Relaxed structures from a DFT study of Hf(NMe2)4 adsorbed on bare rutile TiO2(110)

They can include metastable forms and reference structures, such as a clean host or a free molecule. Learned potentials proposed many of the starting structures, and made any amorphous part.

A slab (C8H36HfN4O78Ti36), relaxed in r2SCAN+rVV10 with the first 54 atoms held:
163
Lattice="10.9719 0 0 3.3121 10.4601 0 0 0 34" pbc="T T F"
H 0.693 0.504 5
H 3.074 2.247 5
H 5.455 3.991 5
H 7.835 5.734 5
H 10.216 7.477 5
H 12.597 9.221 5
H 6.201 1.511 5.433
O 2.484 1.582 5.391
O 4.865 3.325 5.391
H 8.581 3.255 5.433
H 10.962 4.998 5.433
O 7.245 5.068 5.391
H 2.371 6.741 5.433
O 9.626 6.812 5.391
H 4.751 8.485 5.433
O 12.007 8.555 5.391
H 7.132 10.228 5.433
O 3.415 10.299 5.391
O 6.676 0.872 6.001
O 9.057 2.615 6.001
O 11.438 4.358 6.001
O 2.846 6.102 6.001
O 5.227 7.845 6.001
O 7.608 9.588 6.001
Ti 0 0 7.27
Ti 5.486 0 7.27
O 9.032 0.152 7.27
O 4.321 1.591 7.27
Ti 2.381 1.743 7.27
Ti 7.867 1.743 7.27
O 11.413 1.895 7.27
O 6.701 3.335 7.27
Ti 4.761 3.487 7.27
Ti 10.247 3.487 7.27
O 2.821 3.639 7.27
O 9.082 5.078 7.27
Ti 1.656 5.23 7.27
Ti 7.142 5.23 7.27
O 5.202 5.382 7.27
O 11.463 6.821 7.27
Ti 4.037 6.973 7.27
Ti 9.523 6.973 7.27
O 7.583 7.125 7.27
O 2.871 8.565 7.27
Ti 6.417 8.717 7.27
Ti 11.903 8.717 7.27
O 9.963 8.869 7.27
O 5.252 10.308 7.27
O 6.676 0.872 8.538
O 9.057 2.615 8.538
O 11.438 4.358 8.538
O 2.846 6.102 8.538
O 5.227 7.845 8.538
O 7.608 9.588 8.538
O 2.384 1.71 9.326
O 4.771 3.447 9.293
O 7.171 5.206 9.292
O 9.55 6.95 9.29
O 11.954 8.71 9.29
O 3.36 10.458 9.325
Ti 5.949 4.293 10.416
Ti 10.793 7.839 10.411
O 8.639 0.703 10.535
Ti 3.503 2.535 10.508
O 2.426 4.187 10.533
O 4.819 5.928 10.504
Ti 8.359 6.079 10.459
O 7.201 7.658 10.507
O 9.569 9.405 10.505
Ti 13.204 9.646 10.505
O 4.751 1.008 10.568
O 11.015 2.449 10.564
O 7.116 2.761 10.569
O 9.505 4.511 10.56
O 11.895 6.26 10.564
Ti 5.235 7.816 10.552
O 3.308 7.987 10.567
Ti 7.643 9.573 10.555
O 5.689 9.72 10.578
Ti 1.221 0.849 10.718
Ti 6.701 0.84 10.676
Ti 9.084 2.592 10.656
Ti 11.462 4.329 10.656
Ti 2.876 6.073 10.666
O 4.765 3.532 11.818
O 7.158 5.22 11.833
O 9.545 6.962 11.826
O 11.873 8.733 11.814
O 2.414 1.742 11.889
O 3.313 10.447 11.886
O 6.715 0.802 12.532
O 9.08 2.58 12.526
O 11.48 4.329 12.525
O 2.907 6.048 12.526
O 5.283 7.768 12.489
O 7.673 9.52 12.492
Ti 4.764 3.501 13.591
Ti 7.178 5.176 13.617
Ti 9.582 6.924 13.604
Ti 6.51 8.594 13.646
Ti 11.914 8.716 13.589
O 4.398 1.626 13.801
O 2.832 8.52 13.79
O 6.685 3.346 13.932
O 9.075 5.097 13.941
O 11.473 6.841 13.919
O 7.635 7.079 13.929
O 5.277 10.284 13.923
O 9.058 0.075 14.005
Ti 2.496 1.671 14.028
Ti 7.886 1.727 13.985
Ti 10.28 3.436 13.955
O 2.895 3.587 14.023
Ti 1.669 5.195 13.98
O 5.279 5.355 13.979
Ti 4.042 6.937 13.963
O 9.98 8.782 13.988
Ti 3.336 10.393 14.013
Ti 8.841 10.42 13.981
O 11.479 1.821 14.063
O 9.052 2.627 15.047
O 11.419 4.386 15.043
O 5.182 8.006 15.031
O 7.467 9.671 15.034
O 6.691 0.826 15.065
O 2.89 6.083 15.058
N 2.855 1.498 16.112
N 3.379 9.995 16.078
H 1.12 2.743 16.198
H 4.628 2.687 16.207
H 12.559 8.847 16.178
H 3.068 7.878 16.281
H 4.914 0.956 16.38
H 10.725 1.621 16.425
H 7.571 6.125 16.421
Hf 5.733 9.604 16.388
H 5.802 6.279 16.544
C 4.216 1.748 16.616
C 13.597 8.827 16.558
H 9.35 0.604 16.772
C 10.442 0.662 16.83
C 2.025 2.545 16.752
H 2.579 3.49 16.77
C 6.742 6.571 17.012
N 6.849 7.995 17.119
H 8.96 8.084 17.234
H 13.509 8.871 17.647
H 4.198 1.882 17.7
H 1.754 2.275 17.772
C 8.057 8.388 17.795
H 10.754 0.607 17.877
H 8.11 9.476 17.914
H 6.795 6.087 18.002
H 4.53 8.07 18.346
N 5.394 10.011 18.4
H 8.136 7.95 18.803
H 2.975 1.359 19.023
C 4.827 8.845 19.057
C 2.429 0.509 19.42
H 3.933 9.113 19.644
H 5.55 8.378 19.744
H 1.542 0.901 19.944
H 3.067 0.046 20.191

A slab (C8H36HfN4O78Ti36), relaxed in r2SCAN+rVV10 with the first 54 atoms held:
163
Lattice="10.9719 0 0 3.3121 10.4601 0 0 0 34" pbc="T T F"
H 0.693 0.504 5
H 3.074 2.247 5
H 5.455 3.991 5
H 7.835 5.734 5
H 10.216 7.477 5
H 12.597 9.221 5
H 6.201 1.511 5.433
O 2.484 1.582 5.391
O 4.865 3.325 5.391
H 8.581 3.255 5.433
H 10.962 4.998 5.433
O 7.245 5.068 5.391
H 2.371 6.741 5.433
O 9.626 6.812 5.391
H 4.751 8.485 5.433
O 12.007 8.555 5.391
H 7.132 10.228 5.433
O 3.415 10.299 5.391
O 6.676 0.872 6.001
O 9.057 2.615 6.001
O 11.438 4.358 6.001
O 2.846 6.102 6.001
O 5.227 7.845 6.001
O 7.608 9.588 6.001
Ti 0 0 7.27
Ti 5.486 0 7.27
O 9.032 0.152 7.27
O 4.321 1.591 7.27
Ti 2.381 1.743 7.27
Ti 7.867 1.743 7.27
O 11.413 1.895 7.27
O 6.701 3.335 7.27
Ti 4.761 3.487 7.27
Ti 10.247 3.487 7.27
O 2.821 3.639 7.27
O 9.082 5.078 7.27
Ti 1.656 5.23 7.27
Ti 7.142 5.23 7.27
O 5.202 5.382 7.27
O 11.463 6.821 7.27
Ti 4.037 6.973 7.27
Ti 9.523 6.973 7.27
O 7.583 7.125 7.27
O 2.871 8.565 7.27
Ti 6.417 8.717 7.27
Ti 11.903 8.717 7.27
O 9.963 8.869 7.27
O 5.252 10.308 7.27
O 6.676 0.872 8.538
O 9.057 2.615 8.538
O 11.438 4.358 8.538
O 2.846 6.102 8.538
O 5.227 7.845 8.538
O 7.608 9.588 8.538
O 2.403 1.729 9.31
O 4.775 3.474 9.297
O 7.169 5.233 9.293
O 9.538 6.968 9.306
O 11.908 8.698 9.294
O 3.339 10.453 9.294
Ti 5.994 4.391 10.406
Ti 13.085 9.543 10.408
O 8.642 0.705 10.54
Ti 1.2 0.861 10.478
O 11.022 2.438 10.544
Ti 3.611 2.589 10.477
O 7.127 2.773 10.538
O 2.427 4.181 10.537
O 4.747 1.034 10.568
Ti 9.05 2.609 10.578
Ti 11.472 4.353 10.585
O 9.505 4.504 10.55
O 4.805 5.928 10.551
Ti 8.416 6.14 10.574
O 11.891 6.248 10.552
O 7.177 7.681 10.566
Ti 10.664 7.801 10.572
O 3.286 7.991 10.555
O 9.574 9.433 10.57
O 5.674 9.748 10.569
Ti 6.702 0.861 10.705
Ti 2.859 6.09 10.685
Ti 5.242 7.84 10.675
Ti 7.622 9.575 10.686
O 2.408 1.742 11.848
O 4.779 3.477 11.846
O 7.134 5.213 11.817
O 9.535 6.972 11.83
O 11.936 8.717 11.819
O 3.33 10.431 11.826
O 9.037 2.605 12.504
O 11.472 4.368 12.5
O 2.845 6.06 12.55
O 5.222 7.833 12.538
O 7.631 9.594 12.543
O 6.716 0.901 12.559
Ti 4.788 3.462 13.632
Ti 7.143 5.24 13.604
Ti 11.913 8.7 13.609
Ti 3.33 10.445 13.615
Ti 2.362 1.754 13.652
Ti 10.216 3.535 13.678
O 11.431 1.862 13.81
O 9.085 0.121 13.946
O 9.029 5.067 13.895
O 11.488 6.858 13.944
O 7.568 7.061 13.943
O 10.056 8.883 13.939
Ti 5.508 0.007 14.013
O 4.315 1.623 13.981
Ti 7.902 1.737 14.044
O 6.699 3.367 13.993
O 2.862 3.595 13.996
Ti 1.692 5.245 14.006
O 5.229 5.329 13.97
Ti 4.07 6.981 14.009
O 2.86 8.589 13.955
Ti 6.444 8.719 13.999
O 5.253 10.354 13.958
Ti 9.529 6.99 14.146
O 6.724 0.88 15.104
O 9.217 2.64 15.075
O 11.386 4.27 15.073
O 2.844 6.094 15.086
O 5.238 7.855 15.085
O 7.651 9.56 15.083
N 9.537 7.011 16.024
H 4.118 9.961 16.073
H 10.22 0.395 16.208
H 7.696 6.018 16.293
H 11.508 7.712 16.265
C 0.23 0.226 16.672
Hf 10.694 3.119 16.749
N 0.947 1.477 16.847
H 7.483 3.463 16.758
C 10.543 7.733 16.779
H 2.334 4.447 16.942
C 8.458 6.543 16.869
H 10.241 8.778 16.933
H 2.851 0.564 16.952
H 7.962 7.386 17.368
C 2.217 1.263 17.516
H 2.759 2.204 17.622
H 8.844 5.859 17.637
H 3.343 10.18 17.63
H 7.076 2.013 17.676
C 7.654 2.948 17.705
H 1.991 5.929 17.823
H 10.692 7.263 17.756
N 9.062 2.702 17.906
C 1.933 4.832 17.883
N 11.549 4.368 18.116
H 2.082 0.837 18.523
H 7.233 3.571 18.511
H 2.607 4.509 18.69
H 8.794 0.981 19.11
C 9.298 1.959 19.129
H 10.369 1.784 19.28
C 11.064 4.842 19.393
H 10.024 4.552 19.54
H 11.129 5.939 19.47
H 8.927 2.498 20.014
H 11.659 4.437 20.226

A slab (C8H36HfN4O78Ti36), relaxed in r2SCAN+rVV10 with the first 54 atoms held:
163
Lattice="10.9719 0 0 3.3121 10.4601 0 0 0 34" pbc="T T F"
H 0.693 0.504 5
H 3.074 2.247 5
H 5.455 3.991 5
H 7.835 5.734 5
H 10.216 7.477 5
H 12.597 9.221 5
H 6.201 1.511 5.433
O 2.484 1.582 5.391
O 4.865 3.325 5.391
H 8.581 3.255 5.433
H 10.962 4.998 5.433
O 7.245 5.068 5.391
H 2.371 6.741 5.433
O 9.626 6.812 5.391
H 4.751 8.485 5.433
O 12.007 8.555 5.391
H 7.132 10.228 5.433
O 3.415 10.299 5.391
O 6.676 0.872 6.001
O 9.057 2.615 6.001
O 11.438 4.358 6.001
O 2.846 6.102 6.001
O 5.227 7.845 6.001
O 7.608 9.588 6.001
Ti 0 0 7.27
Ti 5.486 0 7.27
O 9.032 0.152 7.27
O 4.321 1.591 7.27
Ti 2.381 1.743 7.27
Ti 7.867 1.743 7.27
O 11.413 1.895 7.27
O 6.701 3.335 7.27
Ti 4.761 3.487 7.27
Ti 10.247 3.487 7.27
O 2.821 3.639 7.27
O 9.082 5.078 7.27
Ti 1.656 5.23 7.27
Ti 7.142 5.23 7.27
O 5.202 5.382 7.27
O 11.463 6.821 7.27
Ti 4.037 6.973 7.27
Ti 9.523 6.973 7.27
O 7.583 7.125 7.27
O 2.871 8.565 7.27
Ti 6.417 8.717 7.27
Ti 11.903 8.717 7.27
O 9.963 8.869 7.27
O 5.252 10.308 7.27
O 6.676 0.872 8.538
O 9.057 2.615 8.538
O 11.438 4.358 8.538
O 2.846 6.102 8.538
O 5.227 7.845 8.538
O 7.608 9.588 8.538
O 2.401 1.715 9.28
O 4.815 3.483 9.285
O 7.183 5.227 9.325
O 9.526 6.94 9.318
O 11.924 8.691 9.292
O 3.342 10.44 9.289
Ti 3.601 2.576 10.36
Ti 10.72 7.819 10.424
O 8.636 0.706 10.504
O 11.024 2.447 10.524
Ti 9.056 2.593 10.53
O 2.425 4.179 10.498
Ti 11.481 4.339 10.538
Ti 6.039 4.4 10.486
O 4.807 5.927 10.537
O 9.571 9.421 10.532
Ti 13.172 9.588 10.531
Ti 1.143 0.797 10.579
O 4.759 1.025 10.558
O 7.134 2.762 10.561
O 9.514 4.497 10.575
O 11.892 6.242 10.557
O 7.189 7.675 10.557
Ti 5.259 7.821 10.644
O 3.29 7.974 10.571
Ti 7.626 9.571 10.64
O 5.689 9.73 10.566
Ti 6.706 0.839 10.658
Ti 2.87 6.079 10.659
Ti 8.39 6.102 10.676
O 2.424 1.745 11.801
O 4.74 3.494 11.814
O 11.894 8.744 11.807
O 3.324 10.442 11.808
O 7.144 5.221 11.898
O 9.54 6.982 11.886
O 6.743 0.836 12.54
O 9.082 2.531 12.48
O 11.515 4.321 12.486
O 2.869 6.02 12.539
O 5.254 7.792 12.522
O 7.656 9.565 12.526
Ti 2.428 1.702 13.572
Ti 10.365 3.324 13.556
Ti 4.766 3.479 13.575
Ti 11.94 8.721 13.575
O 6.676 3.295 13.837
O 11.51 6.838 13.822
O 4.333 1.617 13.929
O 11.501 1.876 13.884
O 9.098 5.054 13.894
Ti 7.142 5.183 13.871
Ti 9.596 6.981 13.881
O 2.818 8.511 13.915
Ti 6.45 8.688 13.923
O 5.28 10.344 13.921
O 9.094 0.109 13.989
Ti 7.863 1.698 13.954
O 2.841 3.563 13.982
Ti 1.718 5.214 13.967
O 5.227 5.308 14.005
Ti 4.053 6.975 13.97
O 7.628 7.062 14.041
O 10.037 8.836 14.001
Ti 8.803 10.442 13.985
Ti 3.359 10.392 14.207
O 9.122 2.743 15.035
O 5.198 7.902 15.03
O 7.596 9.607 15.044
O 6.724 0.866 15.072
O 11.288 4.378 15.058
O 2.856 6.05 15.07
Hf 9.498 4.531 16.085
N 7.281 4.835 16.126
N 9.861 6.758 16.061
N 3.384 10.436 16.091
H 5.762 3.345 16.324
H 11.935 6.244 16.322
H 6.548 6.832 16.303
H 11.584 7.976 16.323
H 5.49 10.408 16.295
H 8.95 0.035 16.358
H 8.032 7.804 16.369
H 7.392 2.708 16.481
C 11.205 6.985 16.622
C 6.77 3.571 16.7
H 5.399 5.59 16.708
C 6.457 5.868 16.777
C 9.007 7.694 16.813
H 9.466 8.69 16.812
C 9.868 0.013 16.941
C 4.589 10.392 16.903
H 11.924 3.288 17.425
H 4.608 9.469 17.498
H 1.293 0.781 17.599
H 9.887 0.91 17.575
H 13.164 9.596 17.604
H 11.15 6.985 17.718
H 6.688 3.667 17.789
H 6.708 5.966 17.842
H 8.901 7.372 17.858
N 10.076 4.112 17.987
C 11.365 3.542 18.329
H 11.253 2.63 18.933
H 11.972 4.249 18.914
H 8.374 4.949 18.901
C 9.322 4.474 19.17
H 9.089 3.596 19.789
H 9.88 5.182 19.801

The free adsorbate (C8H24HfN4), relaxed in r2SCAN+rVV10:
37
C8H24HfN4
Hf 0.015 -0.021 0.003
C 2.161 1.817 -1.203
N 0.747 1.619 -0.961
C -0.049 2.674 -1.551
H 2.389 1.859 -2.279
H 2.522 2.757 -0.759
H 2.745 1 -0.771
H 0.208 3.659 -1.134
H -1.114 2.503 -1.372
H 0.097 2.735 -2.64
C 1.973 -2.48 0.55
N 1.25 -1.595 -0.332
C 1.507 -1.876 -1.73
H 3.06 -2.405 0.401
H 1.759 -2.234 1.592
H 1.698 -3.533 0.386
H 0.966 -1.17 -2.375
H 1.186 -2.889 -2.015
H 2.575 -1.784 -1.979
C 0.56 1.466 2.74
N -0.032 0.378 1.995
C -0.824 -0.491 2.843
H 1.139 2.111 2.077
H 1.231 1.098 3.53
H -0.206 2.086 3.232
H -1.28 -1.296 2.257
H -0.215 -0.959 3.63
H -1.639 0.055 3.342
C -2.96 0.41 -0.178
N -1.878 -0.442 -0.628
C -2.353 -1.524 -1.459
H -2.585 1.201 0.481
H -3.479 0.897 -1.019
H -3.716 -0.155 0.389
H -1.524 -2.16 -1.775
H -3.077 -2.16 -0.926
H -2.858 -1.153 -2.364
